Relaxed point defects in Ag2SnTe2Se (Cmc21)

Each is one defect in a periodic cell, named by the atoms that it adds and removes. Nearby atoms may have rearranged, and its site needn't be the most stable one. Unless it was free, the lattice is the bulk crystal's, which may come from another functional.

One Se vacancy (Ag16Se7Sn8Te16, charge -2), loosely relaxed in r2SCAN:
47
Lattice="0 -7.6903 7.2842 0 -7.6903 -7.2842 13.5486 0 0" pbc="T T T"
Se 13.539 -10.191 -4.613
Te 4.5 -10.12 -4.564
Te 9.061 -10.118 -4.556
Se 6.782 -6.417 -4.631
Te 2.14 -6.175 -4.64
Te 11.434 -6.147 -4.576
Ag 2.114 -8.781 -3.806
Ag 11.437 -8.762 -3.78
Sn 6.778 -8.889 -3.708
Ag 4.546 -5.199 -3.717
Ag 9.009 -5.174 -3.7
Sn 0.043 -4.851 -3.217
Se 13.533 -12.743 -1.015
Te 2.253 -9.104 -1.032
Te 11.299 -9.066 -1.004
Se 6.772 -8.921 -1.007
Se 6.776 -1.227 -1.007
Te 4.485 -12.909 -0.88
Te 4.515 -5.121 -0.925
Te 9.008 -5.117 -0.916
Te 2.063 -1.515 -0.873
Te 9.076 -12.932 -0.826
Te 11.483 -1.529 -0.839
Ag 2.073 -14.242 -0.099
Sn 6.762 -6.437 -0.073
Sn 0.012 -3.394 -0.07
Ag 4.539 -2.447 -0.066
Ag 11.499 -14.273 -0.025
Sn 6.766 -14.155 -0.045
Ag 4.624 -10.253 0
Ag 8.935 -10.252 -0.02
Sn 13.545 -10.303 0
Ag 8.993 -2.428 -0.047
Ag 2.578 -6.727 0.205
Ag 10.938 -6.7 0.249
Se 0.005 -10.234 2.59
Se 6.786 -6.385 2.618
Te 4.512 -10.181 2.771
Te 9.027 -10.165 2.755
Te 2.25 -6.276 2.864
Te 11.287 -6.302 2.912
Sn 6.769 -8.865 3.57
Ag 4.667 -5.044 3.641
Sn 13.541 -4.881 3.611
Ag 2.12 -8.966 3.667
Ag 11.434 -8.999 3.696
Ag 8.893 -5.027 3.704

One Se vacancy (Ag16Se7Sn8Te16, charge -1, atomic moments summing to 0.7 μB), relaxed in r2SCAN:
47
Lattice="0 -7.6903 7.2842 0 -7.6903 -7.2842 13.5486 0 0" pbc="T T T"
Se 13.541 -10.203 -4.681
Te 4.505 -10.141 -4.56
Te 9.055 -10.124 -4.556
Se 6.773 -6.425 -4.631
Te 2.139 -6.229 -4.597
Te 11.415 -6.207 -4.537
Ag 2.117 -8.849 -3.794
Ag 11.446 -8.831 -3.758
Sn 6.775 -8.888 -3.7
Ag 4.546 -5.191 -3.723
Ag 8.991 -5.16 -3.724
Sn 0.031 -4.903 -3.232
Se 13.542 -12.742 -1.036
Te 2.26 -9.126 -1.026
Te 11.293 -9.105 -0.992
Se 6.77 -8.9 -1
Se 6.777 -1.237 -1.005
Te 4.511 -12.888 -0.892
Te 9.053 -12.906 -0.852
Te 4.507 -5.136 -0.93
Te 9.027 -5.135 -0.933
Te 2.14 -1.394 -0.859
Te 11.426 -1.411 -0.809
Sn 0.017 -3.148 -0.164
Ag 2.102 -14.124 -0.063
Sn 6.768 -6.426 -0.065
Ag 4.563 -2.48 -0.062
Sn 6.771 -14.165 -0.041
Ag 11.475 -14.138 -0.002
Sn 0.002 -10.312 0.006
Ag 4.643 -10.246 -0.003
Ag 8.909 -10.243 -0.018
Ag 8.981 -2.478 -0.048
Ag 2.606 -6.759 0.22
Ag 10.908 -6.749 0.26
Se 13.542 -10.269 2.608
Se 6.783 -6.416 2.626
Te 9.045 -10.16 2.749
Te 4.503 -10.19 2.766
Te 2.255 -6.299 2.871
Te 11.278 -6.321 2.914
Sn 6.77 -8.895 3.578
Ag 4.67 -5.064 3.628
Sn 13.54 -4.905 3.579
Ag 2.103 -8.99 3.669
Ag 11.443 -9.004 3.722
Ag 8.885 -5.034 3.675

One Te vacancy (Ag16Se8Sn8Te15, charge -2), loosely relaxed in r2SCAN:
47
Lattice="0 -7.6903 7.2842 0 -7.6903 -7.2842 13.5486 0 0" pbc="T T T"
Se 6.876 -6.592 -4.858
Te 4.729 -9.989 -4.767
Te 8.947 -10.152 -4.703
Se 13.467 -10.308 -4.592
Te 11.437 -6.185 -4.439
Ag 11.203 -8.856 -3.791
Sn 0.488 -5.309 -3.814
Ag 8.832 -5.251 -3.71
Ag 2.304 -9.795 -3.634
Ag 5.391 -4.937 -3.581
Sn 6.881 -8.817 -3.282
Te 9.017 -12.836 -0.974
Se 13.435 -12.764 -0.995
Te 11.267 -9.026 -0.968
Te 2.186 -8.94 -1.026
Te 4.493 -5.365 -1.007
Se 13.441 -5.028 -1.045
Te 8.945 -5.261 -0.935
Te 11.232 -1.359 -0.877
Te 4.485 -12.703 -0.837
Ag 2.157 -14.126 -0.739
Te 2.281 -1.452 -0.692
Sn 6.749 -14.177 -0.19
Ag 4.906 -2.735 -0.218
Ag 8.699 -2.558 -0.179
Sn 13.526 -10.268 -0.051
Ag 11.354 -6.405 -0.026
Ag 1.986 -6.285 -0.003
Sn 13.468 -2.656 -0.015
Ag 11.217 -14.165 0.119
Ag 9.166 -10.376 0.244
Se 6.763 -9.025 0.192
Sn 6.732 -6.472 0.153
Ag 4.281 -10.137 0.277
Se 0.121 -10.387 2.582
Te 11.263 -6.448 2.747
Te 2.233 -6.294 2.753
Se 6.65 -6.254 2.787
Te 9.181 -10.241 3.014
Te 4.318 -10.204 3.054
Sn 6.763 -8.878 3.065
Ag 8.966 -5.022 3.538
Sn 13.463 -5.078 3.595
Ag 11.679 -9.04 3.678
Ag 4.44 -4.749 3.673
Ag 1.917 -8.805 3.878
Se 6.729 -8.808 5.953

One Ag vacancy (Ag15Se8Sn8Te16, charge -1), relaxed in r2SCAN:
47
Lattice="0 -7.6903 7.2842 0 -7.6903 -7.2842 13.5486 0 0" pbc="T T T"
Te 2.221 -6.29 -4.855
Se 0.052 -10.291 -4.647
Se 6.78 -6.458 -4.635
Te 4.513 -10.212 -4.508
Te 9.05 -10.179 -4.53
Te 11.301 -6.329 -4.521
Ag 11.456 -8.983 -3.659
Sn 6.773 -8.915 -3.685
Ag 2.177 -8.797 -3.685
Ag 4.523 -5.224 -3.686
Sn 0.068 -5.097 -3.715
Ag 8.915 -5.127 -3.642
Se 0.128 -12.772 -0.987
Se 6.729 -8.947 -0.99
Se 0.016 -5.098 -1.007
Se 6.782 -1.24 -0.989
Te 9.088 -12.902 -0.894
Te 2.272 -9.036 -0.909
Te 11.285 -9.019 -0.882
Te 4.508 -5.169 -0.9
Te 9.023 -5.204 -0.874
Te 11.328 -1.344 -0.858
Te 2.236 -1.168 -0.791
Te 4.395 -13.097 -0.749
Sn 6.794 -14.14 -0.061
Ag 4.606 -10.413 -0.053
Sn 0.004 -10.33 -0.064
Sn 0.074 -2.629 -0.068
Ag 11.536 -14.049 -0.014
Ag 8.897 -10.252 -0.019
Sn 6.749 -6.476 -0.036
Ag 2.151 -6.408 0.025
Ag 11.426 -6.387 0.009
Ag 4.556 -2.518 -0.027
Ag 8.931 -2.541 -0.018
Se 0.019 -10.302 2.637
Se 6.728 -6.45 2.658
Te 4.512 -10.222 2.754
Te 9.038 -10.171 2.751
Te 2.245 -6.337 2.79
Te 11.292 -6.341 2.775
Sn 6.758 -8.917 3.604
Ag 8.891 -5.139 3.622
Sn 13.541 -5.031 3.644
Ag 2.153 -8.99 3.732
Ag 11.439 -8.989 3.654
Ag 4.611 -5.125 3.793

One Sn vacancy (Ag16Se8Sn7Te16, charge -2), loosely relaxed in r2SCAN:
47
Lattice="0 -7.6903 7.2842 0 -7.6903 -7.2842 13.5486 0 0" pbc="T T T"
Se 13.526 -10.315 -4.637
Te 4.523 -10.232 -4.562
Se 6.745 -6.426 -4.594
Te 9.051 -10.189 -4.545
Te 1.456 -6.287 -4.521
Te 12.13 -6.221 -4.443
Ag 2.17 -8.849 -3.878
Ag 11.388 -8.77 -3.833
Sn 6.771 -8.895 -3.715
Ag 4.103 -5.073 -3.567
Ag 9.372 -5.028 -3.578
Se 13.52 -5.035 -1.121
Se 13.536 -12.649 -1.022
Te 2.257 -8.969 -1.037
Se 6.766 -8.998 -1.01
Te 11.268 -8.957 -0.992
Te 2.197 -1.365 -0.961
Se 6.762 -1.297 -0.974
Te 11.356 -1.34 -0.925
Te 9.075 -12.973 -0.779
Te 4.451 -12.922 -0.76
Te 4.412 -5.334 -0.828
Te 9.126 -5.292 -0.844
Sn 6.779 -6.528 -0.088
Ag 4.527 -2.646 -0.09
Ag 9.01 -2.606 -0.074
Sn 6.751 -14.208 0.025
Ag 9.007 -10.276 -0.013
Ag 4.506 -10.233 0.026
Sn 13.544 -10.164 -0.027
Sn 13.546 -2.778 -0.04
Ag 2.043 -14.174 0.096
Ag 1.826 -6.42 0.056
Ag 11.691 -6.412 0.105
Ag 11.502 -14.153 0.189
Se 0.044 -10.493 2.474
Se 6.788 -6.575 2.642
Te 9.194 -10.13 2.747
Te 4.368 -10.159 2.788
Te 2.275 -6.29 2.773
Te 11.273 -6.349 2.82
Sn 6.78 -9.068 3.599
Ag 11.827 -8.966 3.608
Ag 1.792 -8.902 3.56
Sn 13.537 -5.032 3.629
Ag 8.913 -5.117 3.735
Ag 4.662 -5.15 3.758

One Sn vacancy (Ag16Se8Sn7Te16, charge -1, atomic moments summing to 2 μB), relaxed in r2SCAN:
47
Lattice="0 -7.6903 7.2842 0 -7.6903 -7.2842 13.5486 0 0" pbc="T T T"
Te 4.501 -10.186 -4.583
Te 9.041 -10.19 -4.569
Se 13.534 -10.242 -4.578
Se 6.77 -6.449 -4.623
Te 1.95 -6.246 -4.496
Te 11.619 -6.233 -4.477
Ag 2.185 -8.867 -3.657
Sn 6.769 -8.921 -3.687
Ag 4.443 -5.268 -3.722
Ag 9.105 -5.295 -3.744
Ag 11.336 -8.846 -3.649
Se 13.528 -4.989 -1.138
Se 0.012 -12.702 -0.99
Se 6.764 -8.937 -0.984
Se 6.777 -1.247 -1.009
Te 4.496 -12.882 -0.883
Te 9.055 -12.88 -0.864
Te 2.248 -8.952 -0.884
Te 11.277 -8.957 -0.868
Te 4.457 -5.248 -0.907
Te 9.085 -5.238 -0.928
Te 2.205 -1.323 -0.924
Te 11.346 -1.303 -0.905
Sn 6.773 -14.163 -0.057
Sn 6.778 -6.443 -0.075
Ag 4.572 -2.588 -0.097
Ag 8.982 -2.579 -0.077
Ag 1.914 -6.307 0.023
Ag 11.607 -6.318 0.041
Sn 13.545 -2.748 -0.001
Ag 2.134 -14.133 0.111
Ag 11.444 -14.11 0.124
Ag 4.586 -10.241 0.051
Ag 8.937 -10.236 0.067
Sn 13.541 -10.243 0.062
Se 0.006 -10.656 2.577
Se 6.774 -6.526 2.638
Te 4.399 -10.223 2.82
Te 9.14 -10.227 2.831
Te 2.243 -6.356 2.778
Te 11.301 -6.371 2.799
Ag 1.809 -9.019 3.573
Sn 6.769 -9.025 3.562
Ag 11.744 -9.033 3.588
Ag 4.644 -5.134 3.62
Ag 8.907 -5.149 3.645
Sn 13.546 -5.018 3.642

One Sn vacancy (Ag16Se8Sn7Te16, charge -3, atomic moments summing to 0.7 μB), relaxed in r2SCAN:
47
Lattice="0 -7.6903 7.2842 0 -7.6903 -7.2842 13.5486 0 0" pbc="T T T"
Se 13.528 -10.277 -4.601
Te 4.519 -10.195 -4.56
Se 6.763 -6.425 -4.615
Te 9.017 -10.208 -4.531
Te 1.916 -6.222 -4.501
Te 11.634 -6.198 -4.466
Ag 2.169 -8.82 -3.775
Ag 11.331 -8.783 -3.757
Sn 6.765 -8.904 -3.679
Ag 4.389 -5.299 -3.722
Ag 9.136 -5.317 -3.729
Se 13.529 -5.052 -1.117
Se 0.01 -12.699 -0.994
Te 2.244 -8.996 -0.963
Se 6.768 -8.925 -0.968
Se 6.795 -1.253 -0.989
Te 11.297 -8.998 -0.94
Te 4.465 -5.245 -0.904
Te 9.082 -5.247 -0.926
Te 2.201 -1.361 -0.943
Te 11.362 -1.339 -0.908
Te 4.498 -12.877 -0.831
Te 9.052 -12.87 -0.817
Sn 6.776 -6.423 -0.051
Ag 4.579 -2.575 -0.08
Sn 6.774 -14.168 -0.031
Ag 1.949 -6.362 0.015
Ag 11.58 -6.372 0.048
Sn 0.005 -2.794 -0.023
Ag 9.009 -2.587 -0.044
Ag 2.106 -14.141 0.084
Ag 11.455 -14.117 0.109
Sn 0.001 -10.227 0.076
Ag 4.571 -10.199 0.051
Ag 8.961 -10.184 0.063
Se 0.012 -10.56 2.569
Se 6.768 -6.459 2.655
Te 4.455 -10.242 2.83
Te 9.07 -10.224 2.831
Te 11.288 -6.379 2.816
Te 2.257 -6.348 2.783
Ag 1.909 -9.038 3.542
Ag 11.651 -9.074 3.579
Sn 6.761 -8.966 3.574
Sn 13.544 -5.022 3.64
Ag 8.913 -5.152 3.696
Ag 4.635 -5.12 3.68

One interstitial Se atom (Ag16Se9Sn8Te16, charge -2), loosely relaxed in r2SCAN:
49
Lattice="0 -7.6903 7.2842 0 -7.6903 -7.2842 13.5486 0 0" pbc="T T T"
Sn 7.804 -7.04 -6.57
Se 13.532 -10.278 -4.658
Te 11.164 -6.35 -4.668
Te 9.012 -10.267 -4.58
Te 2.177 -6.367 -4.6
Te 4.556 -10.246 -4.466
Sn 13.449 -5.136 -3.766
Ag 2.17 -8.993 -3.659
Ag 11.351 -8.976 -3.72
Ag 4.537 -5.057 -3.716
Sn 6.822 -9.115 -3.366
Se 6.865 -6.555 -3.369
Ag 9.141 -5.084 -3.293
Te 8.806 -12.908 -1.202
Te 4.344 -12.78 -1.055
Se 13.447 -5.001 -1.06
Se 13.486 -12.674 -1.018
Te 11.206 -9.042 -0.946
Te 2.145 -8.846 -0.893
Te 4.394 -5.066 -0.89
Te 2.236 -1.339 -0.87
Te 11.249 -1.168 -0.836
Se 6.769 -9.19 -0.728
Sn 6.722 -6.538 -0.542
Te 9.105 -5.134 -0.541
Ag 11.224 -13.751 -0.18
Ag 2.044 -14.042 -0.112
Sn 13.497 -10.23 -0.054
Sn 13.475 -2.556 -0.075
Ag 8.802 -2.388 -0.138
Ag 9.016 -10.501 0.049
Ag 4.412 -10.233 -0.049
Ag 11.511 -6.495 0.01
Ag 2.031 -6.213 0.032
Ag 4.705 -2.461 0.042
Se 5.31 -13.867 1.074
Se 6.774 -6.588 2.34
Se 13.51 -10.321 2.629
Te 4.454 -10.12 2.723
Te 9.015 -10.3 2.779
Te 11.354 -6.451 2.764
Te 2.256 -6.317 2.777
Ag 8.875 -5.258 3.304
Sn 6.769 -8.893 3.536
Ag 4.829 -5.274 3.487
Ag 2.092 -8.961 3.645
Sn 13.534 -5.042 3.583
Ag 11.348 -9.081 3.688
Se 6.695 -8.837 6.127

One interstitial Se atom (Ag16Se9Sn8Te16, charge -1, atomic moments summing to 0.7 μB), loosely relaxed in r2SCAN:
49
Lattice="0 -7.6903 7.2842 0 -7.6903 -7.2842 13.5486 0 0" pbc="T T T"
Sn 7.832 -7.098 -6.613
Se 13.532 -10.278 -4.666
Te 11.191 -6.353 -4.652
Te 2.183 -6.333 -4.593
Te 9.004 -10.273 -4.541
Te 4.526 -10.231 -4.449
Ag 4.695 -5.188 -3.793
Sn 13.454 -5.105 -3.75
Ag 2.129 -8.957 -3.661
Ag 11.359 -8.984 -3.709
Sn 6.801 -9.095 -3.371
Se 6.964 -6.517 -3.341
Ag 9.188 -4.988 -3.327
Te 8.747 -12.892 -1.201
Se 13.483 -4.991 -1.051
Te 4.353 -12.806 -0.984
Se 13.427 -12.674 -1.023
Te 4.408 -5.054 -0.963
Te 11.216 -9 -0.939
Te 2.145 -8.859 -0.898
Te 2.24 -1.298 -0.861
Te 11.246 -1.171 -0.853
Se 6.742 -9.179 -0.73
Te 9.101 -5.105 -0.576
Sn 6.735 -6.535 -0.483
Ag 11.155 -13.774 -0.165
Ag 1.983 -13.99 -0.101
Sn 13.488 -10.233 -0.057
Sn 13.48 -2.544 -0.078
Ag 8.819 -2.376 -0.065
Ag 9.024 -10.465 -0.005
Ag 4.386 -10.232 -0.023
Ag 11.505 -6.436 0
Ag 2.078 -6.219 0.027
Ag 4.675 -2.46 0.061
Se 5.211 -14.1 1.049
Se 6.731 -6.561 2.355
Se 13.521 -10.309 2.628
Te 4.481 -10.215 2.748
Te 9.043 -10.238 2.733
Te 2.249 -6.365 2.777
Te 11.355 -6.431 2.751
Ag 8.871 -5.28 3.309
Sn 6.777 -8.894 3.522
Ag 4.743 -5.249 3.501
Sn 13.541 -5.038 3.578
Ag 11.378 -9.052 3.675
Ag 2.128 -9.022 3.661
Se 6.7 -8.883 6.114

One interstitial Te atom (Ag16Se8Sn8Te17, charge -2), loosely relaxed in r2SCAN:
49
Lattice="0 -7.6903 7.2842 0 -7.6903 -7.2842 13.5486 0 0" pbc="T T T"
Sn 8.16 -7.002 -6.498
Te 11.063 -6.397 -4.736
Se 13.533 -10.257 -4.649
Te 2.22 -6.334 -4.582
Te 8.996 -10.35 -4.543
Te 4.539 -10.262 -4.47
Sn 13.395 -5.198 -3.784
Ag 11.319 -8.994 -3.731
Ag 2.176 -8.966 -3.649
Ag 4.497 -4.894 -3.638
Ag 9.076 -5.08 -3.35
Sn 6.813 -9.218 -3.298
Se 6.878 -6.663 -3.321
Te 8.95 -12.878 -1.213
Te 4.413 -12.799 -1.135
Se 13.449 -4.994 -1.054
Se 0.049 -12.652 -1.026
Te 11.217 -8.971 -0.958
Te 2.146 -8.846 -0.889
Te 4.424 -5.063 -0.856
Te 2.241 -1.383 -0.858
Te 11.228 -1.218 -0.852
Se 6.756 -9.225 -0.67
Te 9.042 -5.007 -0.596
Sn 6.739 -6.56 -0.504
Ag 11.382 -13.81 -0.248
Ag 2.156 -14.08 -0.1
Ag 4.381 -10.29 -0.069
Sn 13.482 -10.21 -0.054
Sn 13.466 -2.572 -0.064
Ag 9.055 -10.447 0.01
Ag 11.422 -6.385 -0.027
Ag 2.027 -6.216 0.01
Ag 4.798 -2.447 0.039
Ag 8.658 -2.24 -0.036
Te 5.391 -13.953 1.217
Se 6.754 -6.591 2.339
Se 13.455 -10.36 2.613
Te 8.989 -10.299 2.746
Te 4.392 -10.015 2.702
Te 11.354 -6.482 2.739
Te 2.189 -6.369 2.756
Ag 8.87 -5.359 3.303
Ag 4.733 -5.299 3.373
Sn 6.756 -8.906 3.542
Sn 13.511 -5.029 3.575
Ag 11.319 -9.107 3.68
Ag 1.974 -8.998 3.682
Se 6.64 -8.656 6.101

One interstitial Te atom (Ag16Se8Sn8Te17, charge -1, atomic moments summing to 0.7 μB), loosely relaxed in r2SCAN:
49
Lattice="0 -7.6903 7.2842 0 -7.6903 -7.2842 13.5486 0 0" pbc="T T T"
Sn 8.143 -7.081 -6.558
Te 5.214 -6.583 -6.192
Se 13.518 -10.272 -4.655
Te 11.07 -6.372 -4.713
Te 2.186 -6.322 -4.584
Te 8.968 -10.299 -4.516
Te 4.509 -10.235 -4.439
Sn 13.379 -5.162 -3.767
Ag 2.11 -8.954 -3.653
Ag 11.332 -8.975 -3.72
Ag 4.68 -5.201 -3.697
Sn 6.78 -9.123 -3.317
Se 6.977 -6.539 -3.297
Ag 9.162 -4.938 -3.308
Te 8.834 -12.877 -1.221
Te 4.433 -12.777 -1.079
Se 13.522 -12.652 -1.023
Te 11.226 -8.968 -0.951
Se 13.465 -4.99 -1.047
Te 2.171 -8.866 -0.893
Te 4.411 -5.033 -0.886
Te 2.221 -1.323 -0.866
Te 11.247 -1.184 -0.87
Se 6.736 -9.168 -0.689
Te 9.067 -5.011 -0.565
Sn 6.74 -6.513 -0.455
Ag 11.273 -13.767 -0.227
Ag 2.089 -13.995 -0.106
Sn 13.468 -2.562 -0.068
Ag 9.031 -10.44 -0.042
Ag 4.388 -10.262 0.009
Sn 13.49 -10.209 -0.049
Ag 11.447 -6.394 -0.008
Ag 2.048 -6.228 0.003
Ag 8.739 -2.256 -0.026
Ag 4.712 -2.407 0.058
Se 6.71 -6.587 2.353
Se 13.499 -10.341 2.62
Te 9.053 -10.227 2.693
Te 4.47 -10.243 2.771
Te 2.195 -6.407 2.753
Te 11.337 -6.442 2.753
Ag 8.841 -5.319 3.289
Ag 4.673 -5.267 3.392
Sn 6.779 -8.934 3.507
Sn 13.521 -5.039 3.575
Ag 2.1 -9.065 3.659
Ag 11.382 -9.07 3.663
Se 6.676 -8.761 6.071

One interstitial Ag atom (Ag17Se8Sn8Te16, charge +1), relaxed in r2SCAN:
49
Lattice="0 -7.6903 7.2842 0 -7.6903 -7.2842 13.5486 0 0" pbc="T T T"
Ag 3.365 -8.378 -5.98
Se 6.781 -6.458 -4.655
Se 0.04 -10.264 -4.629
Te 9.085 -10.172 -4.555
Te 11.25 -6.358 -4.531
Te 4.614 -10.277 -4.419
Te 2.304 -6.194 -4.429
Sn 6.864 -8.881 -3.657
Sn 13.469 -5.033 -3.695
Ag 11.448 -8.98 -3.638
Ag 4.783 -5.053 -3.584
Ag 8.888 -5.132 -3.647
Ag 2.122 -8.928 -3.523
Te 2.202 -1.411 -1.096
Se 13.496 -12.765 -0.988
Se 6.803 -8.934 -0.981
Se 13.478 -5.074 -1.014
Se 6.792 -1.244 -1.001
Te 9.03 -12.855 -0.885
Te 11.282 -9.021 -0.884
Te 4.49 -5.281 -0.864
Te 9.036 -5.199 -0.894
Te 11.271 -1.336 -0.872
Te 4.488 -12.922 -0.84
Te 2.286 -9.057 -0.813
Sn 6.797 -14.17 -0.06
Ag 2.029 -6.396 -0.061
Ag 11.368 -14.098 0
Ag 2.025 -14.031 0.008
Ag 4.696 -10.279 -0.024
Sn 13.53 -10.306 -0.044
Ag 8.931 -10.228 0.021
Sn 6.796 -6.483 -0.022
Ag 11.389 -6.404 0.028
Ag 4.729 -2.695 -0.047
Ag 8.914 -2.573 -0.021
Sn 13.513 -2.634 -0.03
Se 13.519 -10.274 2.635
Te 4.555 -10.17 2.738
Se 6.834 -6.441 2.661
Te 2.259 -6.254 2.686
Te 9.062 -10.187 2.769
Te 11.288 -6.328 2.78
Ag 2.161 -8.912 3.364
Sn 6.812 -8.896 3.602
Sn 13.542 -5.041 3.608
Ag 11.411 -8.953 3.661
Ag 4.661 -5.35 3.714
Ag 8.943 -5.086 3.651

One interstitial Sn atom (Ag16Se8Sn9Te16, charge +2), relaxed in r2SCAN:
49
Lattice="0 -7.6903 7.2842 0 -7.6903 -7.2842 13.5486 0 0" pbc="T T T"
Sn 4.032 -7.892 -6.063
Se 6.793 -6.506 -4.663
Se 0.055 -10.266 -4.577
Te 9.079 -10.191 -4.564
Te 11.187 -6.404 -4.518
Te 2.143 -6.188 -4.458
Te 4.58 -10.423 -4.396
Ag 2.272 -8.903 -3.712
Ag 11.44 -9.015 -3.613
Sn 6.864 -8.948 -3.61
Ag 4.698 -5.164 -3.65
Ag 8.875 -5.148 -3.603
Sn 13.314 -4.965 -3.637
Se 13.446 -12.728 -0.997
Se 13.5 -5.05 -0.967
Se 6.781 -1.225 -1.015
Te 4.511 -12.892 -0.863
Te 9.093 -12.809 -0.945
Te 2.255 -9.037 -0.932
Se 6.768 -8.955 -0.945
Te 11.269 -8.997 -0.867
Te 4.479 -5.289 -0.898
Te 9.026 -5.187 -0.864
Te 2.225 -1.393 -0.931
Te 11.277 -1.316 -0.871
Sn 6.883 -14.116 -0.099
Ag 1.956 -14.007 -0.056
Ag 11.373 -14.088 0.027
Sn 13.528 -10.266 -0.049
Ag 4.596 -10.221 -0.022
Ag 8.928 -10.214 0.022
Sn 6.782 -6.487 -0.032
Ag 2.062 -6.425 -0.042
Ag 11.397 -6.385 0.023
Ag 4.712 -2.719 -0.024
Ag 8.903 -2.543 -0.031
Sn 13.464 -2.637 0.058
Se 6.825 -6.499 2.645
Te 4.513 -10.236 2.744
Se 13.527 -10.238 2.652
Te 2.223 -6.327 2.706
Te 9.06 -10.227 2.767
Te 11.282 -6.338 2.771
Ag 2.182 -8.961 3.513
Sn 6.786 -8.964 3.565
Ag 8.925 -5.112 3.595
Sn 13.529 -5.058 3.614
Ag 11.391 -8.955 3.656
Ag 4.644 -5.477 3.704

Se in place of one Ag atom (Ag15Se9Sn8Te16, charge +1), loosely relaxed in r2SCAN:
48
Lattice="0 -7.6903 7.2842 0 -7.6903 -7.2842 13.5486 0 0" pbc="T T T"
Se 13.483 -10.284 -4.666
Te 9.019 -10.201 -4.56
Se 6.803 -6.476 -4.637
Te 11.259 -6.356 -4.597
Te 4.507 -10.236 -4.484
Te 2.369 -6.376 -4.371
Sn 13.485 -5.032 -3.757
Ag 2.097 -9.108 -3.664
Ag 11.367 -8.961 -3.668
Sn 6.775 -8.934 -3.672
Ag 4.803 -5.067 -3.603
Ag 8.92 -5.126 -3.637
Se 0.044 -12.716 -1.04
Se 6.724 -8.941 -0.986
Se 13.504 -5.081 -1.044
Te 2.308 -1.658 -0.951
Se 6.76 -1.202 -1.011
Te 9.077 -12.826 -0.925
Te 2.174 -8.996 -0.92
Te 11.196 -8.957 -0.918
Te 4.492 -5.219 -0.872
Te 9.003 -5.156 -0.885
Te 11.27 -1.26 -0.902
Te 4.589 -12.774 -0.828
Ag 11.487 -13.978 -0.06
Sn 13.439 -10.286 -0.121
Sn 13.452 -2.65 -0.053
Sn 6.886 -14.164 -0.018
Ag 8.875 -10.205 -0.004
Sn 6.768 -6.476 -0.039
Ag 2.075 -6.378 -0.018
Ag 11.391 -6.354 -0.028
Ag 8.91 -2.508 -0.038
Ag 4.534 -10.076 0.056
Ag 4.781 -2.632 0.071
Se 2.896 -14.503 0.388
Se 13.53 -10.28 2.572
Te 9.031 -10.189 2.745
Se 6.727 -6.438 2.659
Te 11.241 -6.354 2.722
Te 2.18 -6.312 2.739
Te 4.478 -10.157 2.803
Ag 11.412 -8.975 3.618
Ag 2.075 -8.917 3.621
Sn 6.78 -8.891 3.579
Ag 8.881 -5.141 3.606
Sn 13.461 -5.035 3.614
Ag 4.539 -5.18 3.664

Te in place of one Ag atom (Ag15Se8Sn8Te17, charge +1), loosely relaxed in r2SCAN:
48
Lattice="0 -7.6903 7.2842 0 -7.6903 -7.2842 13.5486 0 0" pbc="T T T"
Se 13.473 -10.279 -4.675
Te 9.004 -10.19 -4.563
Se 6.797 -6.46 -4.645
Te 11.252 -6.356 -4.599
Te 4.486 -10.215 -4.478
Te 2.347 -6.319 -4.224
Ag 2.067 -9.091 -3.663
Ag 11.356 -8.961 -3.675
Sn 6.762 -8.92 -3.676
Sn 13.444 -5.013 -3.711
Ag 8.917 -5.13 -3.64
Ag 4.849 -5.021 -3.559
Te 2.317 -1.908 -1.058
Se 0.058 -12.696 -1.05
Se 6.727 -8.946 -0.99
Se 13.437 -5.128 -1.008
Se 6.79 -1.174 -1.025
Te 9.123 -12.817 -0.928
Te 4.645 -12.743 -0.878
Te 2.164 -9.001 -0.91
Te 11.186 -8.965 -0.929
Te 8.992 -5.141 -0.891
Te 11.278 -1.251 -0.899
Te 4.508 -5.207 -0.832
Ag 11.522 -13.975 -0.054
Sn 13.423 -10.278 -0.11
Sn 13.431 -2.688 -0.063
Sn 6.923 -14.136 -0.027
Ag 8.871 -10.208 -0.007
Sn 6.777 -6.484 -0.044
Ag 2.067 -6.372 -0.037
Ag 11.328 -6.38 -0.007
Ag 8.917 -2.493 -0.037
Ag 4.529 -10.066 0.052
Ag 4.877 -2.612 0.1
Te 2.89 -14.632 0.39
Se 13.51 -10.274 2.575
Se 6.746 -6.431 2.649
Te 9.033 -10.193 2.739
Te 11.231 -6.353 2.738
Te 2.18 -6.297 2.729
Te 4.484 -10.139 2.797
Ag 11.4 -8.977 3.624
Ag 2.059 -8.897 3.575
Sn 6.791 -8.879 3.566
Ag 4.554 -5.171 3.619
Ag 8.879 -5.125 3.61
Sn 13.454 -5.028 3.609

Ag in place of one Se atom (Ag17Se7Sn8Te16, charge +1), relaxed in r2SCAN:
48
Lattice="0 -7.6903 7.2842 0 -7.6903 -7.2842 13.5486 0 0" pbc="T T T"
Te 2.254 -6.348 -4.671
Te 4.526 -10.211 -4.566
Te 9.045 -10.18 -4.571
Se 0.007 -10.136 -4.55
Se 6.753 -6.455 -4.647
Te 11.277 -6.343 -4.621
Ag 2.23 -8.911 -3.73
Sn 6.781 -8.913 -3.702
Ag 11.363 -8.902 -3.686
Ag 4.577 -5.132 -3.747
Ag 8.927 -5.135 -3.749
Sn 0.007 -5.245 -3.465
Se 0 -12.727 -1.02
Te 2.223 -9.022 -0.959
Se 6.769 -8.888 -1.006
Te 4.53 -5.102 -0.964
Te 9.031 -5.095 -0.966
Se 6.766 -1.2 -1.009
Te 4.521 -12.812 -0.921
Te 9.038 -12.844 -0.895
Te 11.319 -9.031 -0.922
Te 2.186 -1.35 -0.871
Te 11.372 -1.347 -0.82
Ag 0.016 -5.441 -0.71
Ag 2.152 -14.073 -0.137
Sn 6.77 -14.128 -0.058
Ag 11.432 -14.063 -0.083
Sn 6.781 -6.422 -0.075
Ag 4.587 -2.475 -0.056
Ag 8.946 -2.462 -0.055
Ag 4.615 -10.177 -0.019
Ag 8.916 -10.19 -0.029
Sn 0.006 -10.311 0.061
Sn 0.011 -2.821 0.051
Ag 2.503 -6.58 0.17
Ag 11.057 -6.57 0.176
Se 6.787 -6.451 2.617
Se 13.535 -10.447 2.691
Te 4.483 -10.156 2.747
Te 9.078 -10.155 2.736
Te 2.234 -6.336 2.852
Te 11.307 -6.347 2.868
Sn 6.783 -8.922 3.572
Ag 4.672 -5.141 3.604
Ag 8.884 -5.104 3.637
Sn 13.547 -4.916 3.6
Ag 2.044 -9.031 3.653
Ag 11.493 -9.019 3.71
